Relaxed surfaces of TiMgO2 (R-3m)

Miller indices refer to the conventional cell with roughly a = 3.0 Å, c = 15.2 Å. A slab's termination, or an adsorbate's site, needn't be the most stable one. Unless it was free, the lattice is the bulk crystal's, which may come from another functional.

A (10-14) slab (10 Mg, 20 O and 10 Ti atoms), relaxed in r2SCAN with the first 8 atoms held:
40
Lattice="5.8049 0 0 2.9266 6.2181 0 0 0 23.2682" pbc="T T F"
O 2.919 0.287 11.578
O 5.822 0.287 11.578
Mg 1.466 1.746 11.634
Mg 4.369 1.746 11.634
Ti 4.381 4.855 11.634
Ti 7.283 4.855 11.634
O 2.916 3.205 11.69
O 5.818 3.205 11.69
O 2.939 3.763 7.208
O 5.841 3.763 7.208
O 2.934 0.507 7.443
O 5.836 0.507 7.443
Mg 4.399 5.238 7.359
Mg 7.302 5.238 7.359
Ti 1.48 2.212 7.594
Ti 4.383 2.212 7.594
Ti 2.943 3.388 9.39
Ti 5.845 3.388 9.39
Mg 2.923 0.318 9.513
Mg 5.825 0.318 9.513
O 4.393 5.055 9.471
O 7.296 5.055 9.471
O 1.484 1.771 9.62
O 4.387 1.771 9.62
O 1.448 1.72 13.648
O 4.351 1.72 13.648
Mg 2.912 3.174 13.755
Mg 5.814 3.174 13.755
O 4.368 4.655 13.798
O 7.27 4.655 13.798
Ti 2.892 0.104 13.878
Ti 5.794 0.104 13.878
Ti 1.452 1.28 15.674
Ti 4.355 1.28 15.674
O 2.901 2.985 15.826
O 5.803 2.985 15.826
Mg 4.362 4.472 15.909
Mg 7.265 4.472 15.909
O 2.92 5.947 16.06
O 5.823 5.947 16.06

A (10-17) slab (16 Mg, 32 O and 16 Ti atoms), relaxed in r2SCAN with the first 22 atoms held:
64
Lattice="5.8106 0 0 -1.4526 7.8299 0 0 0 28.1165" pbc="T T F"
O 0 1.84 12.051
O 2.905 1.84 12.051
Mg 1.453 0.418 12.381
Mg 4.358 0.418 12.381
O 1.453 6.826 12.712
O 4.358 6.826 12.712
Ti 0 5.269 13.22
Ti 2.905 5.269 13.22
O 1.453 3.712 13.728
O 4.358 3.712 13.728
Mg 0 2.289 14.058
Mg 2.905 2.289 14.058
O 1.453 0.867 14.389
O 4.358 0.867 14.389
Ti 1.453 7.14 14.897
Ti 4.358 7.14 14.897
O 0 5.583 15.405
O 2.905 5.583 15.405
Mg 1.453 4.161 15.735
Mg 4.358 4.161 15.735
O 0 2.738 16.066
O 2.905 2.738 16.066
Mg 4.356 2.188 7.004
O 2.973 0.786 7.609
O -0.083 0.79 7.73
Ti 0.019 7.502 8.338
Ti 2.855 7.401 8.417
O 1.437 5.876 8.663
O 4.343 5.935 8.721
Mg 2.92 4.346 8.903
Mg -0.036 4.374 8.886
O 4.351 2.902 9.621
O 1.44 2.96 9.57
Ti 0.026 1.384 9.741
Ti 2.865 1.352 9.701
O -0.014 7.744 10.415
O 2.901 7.746 10.423
Mg 1.437 6.289 10.706
Mg 4.355 6.295 10.718
O -0.01 4.926 11.021
O 2.897 4.928 11.02
Ti 1.459 3.489 11.653
Ti 4.364 3.486 11.661
Ti 1.446 1.09 16.463
Ti 4.352 1.093 16.456
O 1.463 7.482 17.096
O 4.367 7.48 17.097
Mg 0.016 6.12 17.411
Mg 2.908 6.114 17.399
O 1.467 4.664 17.702
O 4.363 4.662 17.693
Ti 0.041 3.227 18.415
Ti 2.88 3.194 18.375
O 1.465 1.618 18.547
O 4.366 1.677 18.496
Mg -0.014 0.232 19.213
Mg 2.941 0.205 19.231
O 2.921 6.473 19.396
O 0.017 6.532 19.454
Ti 4.409 5.007 19.7
Ti 1.435 4.906 19.778
O 2.989 3.788 20.387
O -0.067 3.792 20.507
Mg 4.36 2.39 21.112

A (10-11) slab (6 Mg, 12 O and 6 Ti atoms, net moment 2.3 μB), relaxed in r2SCAN with the first 10 atoms held:
24
Lattice="2.9053 0 0 -1.4526 5.2875 0 0 0 28.9541" pbc="T T F"
O 0 2.674 11.67
Mg 1.453 3.983 12.317
O 1.453 0.005 12.964
Ti 0 1.531 13.559
O 1.453 3.057 14.154
Mg 0 4.366 14.8
O 0 0.388 15.447
Ti 1.453 1.913 16.042
O 0 3.439 16.637
Mg 1.453 4.749 17.284
Mg 1.453 3.468 7.204
O 0 4.684 8.015
Ti 0 0.804 8.747
O 1.453 2.365 9.076
Mg 0 3.622 9.783
O 1.453 4.89 10.501
Ti 1.453 1.166 10.897
O 1.453 0.761 17.926
Ti 0 2.269 18.456
O 1.453 3.806 19.075
Mg 0 5.111 19.945
O 0 1.189 20.376
Ti 1.453 2.66 20.747
O 0 3.706 21.398
